Relaxed structures: P-4m2 InGaP2(100) [zincblende (110)] on I-42d CuInS2(110)

2 cells of InGaP2(100) on 1 of CuInS2(110), with [011] along [1-11]; the film is strained by −2.5% and −2.8% in the plane and +1.9% along its normal. The learned potential PET-MAD placed the film on the substrate, for up to three pairs of terminations. DFT then relaxed up to 6 Å on each side of the interface, with the rest of the substrate held and the rest of the film rigid, and the same atoms of each slab alone.

The interface (12 Cu, 12 Ga, 24 In, 24 P and 24 S atoms), relaxed in r2SCAN+rVV10:
96
Lattice="6.7768 0 0 -2.3177 6.3681 0 0 0 60.48" pbc="T T F"
S 1.046 3.769 7.125
S 5.702 0.843 7.249
Cu -0.854 2.984 7.925
In 1.35 5.997 7.857
Cu 2.058 3.312 9.107
S 4.342 3.916 9.194
In 0.067 0.03 9.274
S 2.329 0.976 9.414
S 1.138 4.064 11.099
In 5.593 3.179 11.209
Cu 1.089 6.367 11.208
S 5.591 0.704 11.334
S 2.187 0.704 13.045
Cu 0 0 13.158
In 2.23 3.184 13.158
S 4.546 4.072 13.271
S 5.705 0.888 14.989
In 3.388 0 15.102
Cu -1.159 3.184 15.102
S 1.028 3.888 15.214
S 4.416 3.888 16.932
In 0 0 17.045
Cu 2.23 3.184 17.045
S 2.316 0.888 17.158
S 1.157 4.072 18.876
Cu 3.388 0 18.989
In -1.159 3.184 18.989
S 5.575 0.704 19.101
S 2.187 0.704 20.819
Cu 0 0 20.932
In 2.23 3.184 20.932
S 4.546 4.072 21.045
S 5.705 0.888 22.763
In 3.388 0 22.876
Cu -1.159 3.184 22.876
S 1.028 3.888 22.988
S 4.397 3.888 24.686
In 0.002 0.001 24.819
Cu 2.212 3.18 24.829
S 2.316 0.888 24.927
In 5.625 3.156 26.699
S 1.143 4.08 26.651
Cu 3.392 0.007 26.758
S 5.578 0.696 26.881
S 2.186 0.727 28.559
S 4.447 4.142 28.678
Cu -0.015 0.109 28.802
In 2.109 3.183 28.761
In 3.295 0.168 30.743
P 5.698 0.751 30.659
In 5.471 3.197 30.83
P 1.035 4.041 30.856
Ga 6.566 0.159 32.75
P 2.001 0.965 32.747
Ga 2.067 3.296 32.844
P 4.231 4.172 32.769
In 3.205 0.14 34.793
P 5.6 0.826 34.811
In 5.43 3.31 34.803
P 1.04 4.02 34.834
Ga 6.606 0.119 36.837
P 2.006 0.966 36.84
Ga 2.058 3.303 36.837
P 4.235 4.15 36.84
In 3.214 0.13 38.871
P 5.604 0.831 38.868
In 5.443 3.314 38.871
P 1.056 4.016 38.868
Ga 6.606 0.119 40.899
P 2.006 0.966 40.903
Ga 2.058 3.303 40.899
P 4.235 4.15 40.903
In 3.214 0.13 42.934
P 5.604 0.831 42.93
In 5.443 3.314 42.934
P 1.056 4.016 42.93
Ga 6.606 0.119 44.962
P 2.006 0.966 44.965
Ga 2.058 3.303 44.962
P 4.235 4.15 44.965
In 3.214 0.13 46.996
P 5.604 0.831 46.993
In 5.443 3.314 46.996
P 1.056 4.016 46.993
Ga 6.629 0.114 48.982
Ga 2.081 3.298 48.982
P 2.039 0.954 49.06
P 4.269 4.138 49.06
P 5.593 0.84 50.983
P 1.046 4.024 50.983
In 3.202 0.142 51.187
In 5.431 3.326 51.187
Ga 2.363 3.102 52.657
Ga -2.184 6.286 52.657
P 2.111 0.906 53.381
P 4.341 4.09 53.381

The slab of I-42d CuInS2(110) alone (12 Cu, 12 In and 24 S atoms), relaxed in r2SCAN+rVV10:
48
Lattice="6.7768 0 0 -2.3177 6.3681 0 0 0 35.84" pbc="T T F"
S 1.046 3.769 7.025
S 5.702 0.843 7.149
Cu -0.854 2.984 7.825
In 1.35 5.997 7.758
Cu 2.058 3.312 9.007
S 4.342 3.916 9.094
In 0.067 0.03 9.174
S 2.329 0.976 9.314
S 1.138 4.064 11
In 5.593 3.179 11.109
Cu 1.089 6.367 11.109
S 5.591 0.704 11.234
S 2.187 0.704 12.946
Cu 0 0 13.059
In 2.23 3.184 13.059
S 4.546 4.072 13.172
S 5.705 0.888 14.889
In 3.388 0 15.002
Cu -1.159 3.184 15.002
S 1.028 3.888 15.115
S 4.416 3.888 16.833
In 0 0 16.946
Cu 2.23 3.184 16.946
S 2.316 0.888 17.059
S 1.157 4.072 18.776
Cu 3.388 0 18.889
In -1.159 3.184 18.889
S 5.575 0.704 19.002
S 2.187 0.704 20.72
Cu 0 0 20.833
In 2.23 3.184 20.833
S 4.546 4.072 20.946
S 5.705 0.888 22.663
In 3.388 0 22.776
Cu -1.159 3.184 22.776
S 1.028 3.888 22.889
S 4.43 3.882 24.604
Cu 2.235 3.195 24.732
In 4.439 6.361 24.721
S 2.301 0.887 24.844
S 1.169 4.164 26.534
S 5.505 0.731 26.742
In -1.101 3.215 26.665
Cu 3.233 0.131 26.848
Cu -2.029 6.172 28.034
In 2.503 2.815 28.098
S 4.538 4.032 28.696
S 2.193 0.579 28.814

The strained slab of P-4m2 InGaP2(100) [zincblende (110)] alone (12 Ga, 12 In and 24 P atoms), relaxed in r2SCAN+rVV10:
48
Lattice="6.7768 0 0 -2.3177 6.3681 0 0 0 35.84" pbc="T T F"
P 5.784 0.688 6.509
P 1.236 3.872 6.509
In -1.024 3.082 7.066
In 1.205 6.266 7.066
Ga 6.588 0.125 8.668
P 2.008 0.959 8.72
Ga 2.041 3.309 8.668
P 4.238 4.143 8.72
P 5.61 0.811 10.745
P 1.063 3.995 10.745
In 3.213 0.117 10.773
In 5.442 3.301 10.773
Ga 6.598 0.116 12.784
P 1.998 0.963 12.788
Ga 2.051 3.3 12.784
P 4.228 4.147 12.788
In 3.206 0.127 14.819
P 5.596 0.828 14.815
In 5.436 3.311 14.819
P 1.049 4.013 14.815
Ga 6.598 0.116 16.846
P 1.998 0.963 16.85
Ga 2.051 3.3 16.846
P 4.228 4.147 16.85
In 3.206 0.127 18.881
P 5.596 0.828 18.878
In 5.436 3.311 18.881
P 1.049 4.013 18.878
Ga 6.598 0.116 20.909
P 1.998 0.963 20.912
Ga 2.051 3.3 20.909
P 4.228 4.147 20.912
In 3.206 0.127 22.943
P 5.596 0.828 22.94
In 5.436 3.311 22.943
P 1.049 4.013 22.94
Ga 6.621 0.111 24.929
Ga 2.074 3.295 24.929
P 2.031 0.951 25.007
P 4.261 4.135 25.007
P 5.586 0.837 26.93
P 1.038 4.021 26.93
In 3.194 0.139 27.134
In 5.424 3.323 27.134
Ga 2.356 3.099 28.604
Ga -2.192 6.283 28.604
P 2.104 0.903 29.328
P 4.333 4.087 29.328

The interface (12 Cu, 12 Ga, 24 In, 24 P and 24 S atoms), relaxed in r2SCAN+rVV10:
96
Lattice="6.7768 0 0 -2.3177 6.3681 0 0 0 60.48" pbc="T T F"
S 1.046 3.769 7.244
S 5.702 0.843 7.368
Cu -0.854 2.984 8.044
In 1.35 5.997 7.976
Cu 2.058 3.312 9.226
S 4.342 3.916 9.313
In 0.067 0.03 9.393
S 2.329 0.976 9.533
S 1.138 4.064 11.218
In 5.593 3.179 11.328
Cu 1.089 6.367 11.327
S 5.591 0.704 11.453
S 2.187 0.704 13.164
Cu 0 0 13.277
In 2.23 3.184 13.277
S 4.546 4.072 13.39
S 5.705 0.888 15.108
In 3.388 0 15.221
Cu -1.159 3.184 15.221
S 1.028 3.888 15.333
S 4.416 3.888 17.051
In 0 0 17.164
Cu 2.23 3.184 17.164
S 2.316 0.888 17.277
S 1.157 4.072 18.995
Cu 3.388 0 19.108
In -1.159 3.184 19.108
S 5.575 0.704 19.22
S 2.187 0.704 20.938
Cu 0 0 21.051
In 2.23 3.184 21.051
S 4.546 4.072 21.164
S 5.705 0.888 22.882
In 3.388 0 22.995
Cu -1.159 3.184 22.995
S 1.028 3.888 23.107
S 4.417 3.884 24.833
In 0.012 0 24.922
Cu 2.237 3.162 24.919
S 2.328 0.876 25.069
S 1.16 4.084 26.725
Cu 3.372 0.01 26.949
In -1.137 3.168 26.868
S 5.576 0.699 26.964
S 2.209 0.718 28.797
In 2.133 3.191 28.824
Cu -0.015 0.115 28.871
S 4.481 4.144 28.898
P 5.529 0.907 30.555
P 0.883 4.165 30.75
Ga 3.338 0.157 30.781
Ga 5.518 3.201 30.859
In 6.606 0.164 32.687
P 2.244 0.821 32.774
In 2.098 3.303 32.786
P 4.475 4.036 32.795
Ga 3.26 0.134 34.801
P 5.45 0.964 34.78
Ga 5.484 3.304 34.81
P 0.888 4.159 34.803
In 6.638 0.133 36.832
P 2.251 0.835 36.829
In 2.091 3.317 36.832
P 4.481 4.019 36.829
Ga 3.253 0.122 38.86
P 5.43 0.969 38.863
Ga 5.483 3.307 38.86
P 0.883 4.153 38.863
In 6.638 0.133 40.894
P 2.251 0.835 40.891
In 2.091 3.317 40.894
P 4.481 4.019 40.891
Ga 3.253 0.122 42.922
P 5.43 0.969 42.926
Ga 5.483 3.307 42.922
P 0.883 4.153 42.926
In 6.638 0.133 44.957
P 2.251 0.835 44.953
In 2.091 3.317 44.957
P 4.481 4.019 44.953
Ga 3.253 0.122 46.984
P 5.43 0.969 46.988
Ga 5.483 3.307 46.984
P 0.883 4.153 46.988
In 6.646 0.12 48.992
P 2.265 0.816 49.024
In 2.099 3.304 48.992
P 4.495 4 49.024
P 5.446 0.964 51.047
P 0.899 4.148 51.047
Ga 3.256 0.125 51.094
Ga 5.486 3.309 51.094
In 2.414 3.084 52.693
In -2.133 6.268 52.693
P 2.439 0.695 53.263
P 4.669 3.879 53.263

The strained slab of P-4m2 InGaP2(100) [zincblende (110)] alone (12 Ga, 12 In and 24 P atoms), relaxed in r2SCAN+rVV10:
48
Lattice="6.7768 0 0 -2.3177 6.3681 0 0 0 35.84" pbc="T T F"
P 5.531 0.907 6.496
P 0.984 4.091 6.495
Ga -0.986 3.098 7.238
Ga 1.244 6.282 7.238
In 6.614 0.149 8.69
In 2.067 3.333 8.689
P 2.231 0.846 8.901
P 4.46 4.03 8.901
P 5.461 0.957 10.821
P 0.914 4.141 10.82
Ga 3.269 0.119 10.903
Ga 5.498 3.303 10.903
In 6.633 0.136 12.897
P 2.246 0.837 12.894
In 2.086 3.32 12.897
P 4.476 4.021 12.894
Ga 3.248 0.125 14.925
P 5.425 0.972 14.928
Ga 5.478 3.309 14.925
P 0.878 4.156 14.928
In 6.633 0.136 16.959
P 2.246 0.837 16.956
In 2.086 3.32 16.959
P 4.476 4.021 16.956
Ga 3.248 0.125 18.987
P 5.425 0.972 18.99
Ga 5.478 3.309 18.987
P 0.878 4.156 18.99
In 6.633 0.136 21.021
P 2.246 0.837 21.018
In 2.086 3.32 21.021
P 4.476 4.021 21.018
Ga 3.248 0.125 23.049
Ga 5.478 3.309 23.049
P 5.425 0.972 23.052
P 0.878 4.156 23.052
In 6.641 0.123 25.057
P 2.26 0.818 25.088
In 2.094 3.307 25.057
P 4.49 4.002 25.088
P 5.441 0.966 27.112
P 0.894 4.15 27.112
Ga 3.251 0.128 27.159
Ga 5.481 3.312 27.159
In 2.409 3.087 28.758
In -2.138 6.271 28.758
P 2.434 0.698 29.328
P 4.664 3.882 29.328
